Relaxed structures: Pd(111) on YPO4(100) (zircon structure)

The metal film is strained to fit the substrate, and the learned potential PET-MAD placed it. DFT then relaxed the substrate's upper half and the film's two nearest planes, with the rest of the film rigid.

The substrate's slab alone (48 O, 12 P and 12 Y atoms), relaxed in r2SCAN+rVV10:
72
Lattice="0 6.8764 0 -12.0377 0 0 0 0 29.3772" pbc="T T F"
O -8.037 0 5.5
O -2.018 0 5.5
O -8.517 3.437 5.5
O -2.498 3.437 5.5
P -9.046 0 6.622
P -3.027 0 6.622
O -10.05 1.187 6.608
O -4.031 1.187 6.608
O -6.501 2.251 6.607
O -0.482 2.251 6.607
P -7.507 3.439 6.621
P -1.488 3.439 6.621
O -6.502 4.627 6.606
O -0.484 4.627 6.606
O -10.051 5.688 6.609
O -4.032 5.688 6.609
Y -6.113 0 6.743
Y -0.095 0 6.743
Y -10.44 3.439 6.745
Y -4.421 3.439 6.745
O -8.152 0 7.911
O -2.133 0 7.911
O -8.399 3.438 7.911
O -2.38 3.438 7.911
O -11.499 0 8.936
O -5.48 0 8.936
O -11.072 3.439 8.935
O -5.053 3.439 8.935
P -10.533 0 10.141
Y -7.524 0 10.141
P -4.514 0 10.141
Y -1.505 0 10.141
O -9.574 1.206 10.141
O -3.555 1.206 10.141
O -6.977 2.233 10.141
O -0.959 2.233 10.141
Y -9.028 3.438 10.141
P -6.019 3.438 10.141
Y -3.009 3.438 10.141
P 0 3.438 10.141
O -6.977 4.644 10.141
O -0.959 4.644 10.141
O -9.574 5.671 10.141
O -3.555 5.671 10.141
O -11.499 0 11.346
O -5.481 0 11.346
O -11.072 3.439 11.346
O -5.053 3.439 11.346
O -8.399 3.437 12.37
O -2.38 3.437 12.37
O -8.151 6.874 12.37
O -2.132 6.874 12.37
Y -10.438 3.437 13.537
Y -4.42 3.437 13.537
Y -6.113 6.875 13.538
Y -0.094 6.875 13.538
O -10.05 1.186 13.668
O -4.031 1.186 13.668
O -6.5 2.25 13.673
O -0.481 2.25 13.673
P -7.506 3.437 13.659
P -1.487 3.437 13.659
O -6.502 4.626 13.673
O -0.483 4.626 13.673
O -10.05 5.688 13.672
O -4.031 5.688 13.672
P -9.044 6.875 13.658
P -3.026 6.875 13.658
O -8.036 0.001 14.781
O -2.017 0.001 14.781
O -8.515 3.434 14.78
O -2.497 3.434 14.78

The strained film alone (56 Pd atoms), relaxed in r2SCAN+rVV10:
56
Lattice="0 6.8764 0 -12.0377 0 0 0 0 29.3772" pbc="T T F"
Pd -5.499 0.161 16.789
Pd -8.079 0.653 16.789
Pd -10.658 1.144 16.789
Pd -1.2 1.635 16.789
Pd -3.78 2.126 16.789
Pd -6.359 2.617 16.789
Pd -8.939 3.108 16.789
Pd -11.518 3.6 16.789
Pd -2.06 4.091 16.789
Pd -4.639 4.582 16.789
Pd -7.219 5.073 16.789
Pd -9.799 5.564 16.789
Pd -0.34 6.055 16.789
Pd -2.92 6.547 16.789
Pd -9.511 0.178 19.149
Pd -0.052 0.669 19.149
Pd -2.632 1.16 19.149
Pd -5.211 1.651 19.149
Pd -7.791 2.142 19.149
Pd -10.37 2.633 19.149
Pd -0.912 3.125 19.149
Pd -3.492 3.616 19.149
Pd -6.071 4.107 19.149
Pd -8.651 4.598 19.149
Pd -11.23 5.089 19.149
Pd -1.772 5.58 19.149
Pd -4.351 6.072 19.149
Pd -6.931 6.563 19.149
Pd -1.496 0.195 21.514
Pd -4.076 0.686 21.514
Pd -6.655 1.177 21.514
Pd -9.235 1.668 21.514
Pd -11.814 2.159 21.514
Pd -2.356 2.651 21.514
Pd -4.935 3.142 21.514
Pd -7.515 3.633 21.514
Pd -10.094 4.124 21.514
Pd -0.636 4.615 21.514
Pd -3.216 5.106 21.514
Pd -5.795 5.598 21.514
Pd -8.375 6.089 21.514
Pd -10.954 6.58 21.514
Pd -5.509 0.195 23.761
Pd -8.088 0.686 23.761
Pd -10.668 1.177 23.761
Pd -1.209 1.668 23.761
Pd -3.789 2.159 23.761
Pd -6.368 2.651 23.761
Pd -8.948 3.142 23.761
Pd -11.527 3.633 23.761
Pd -2.069 4.124 23.761
Pd -4.649 4.615 23.761
Pd -7.228 5.106 23.761
Pd -9.808 5.598 23.761
Pd -0.35 6.089 23.761
Pd -2.929 6.58 23.761
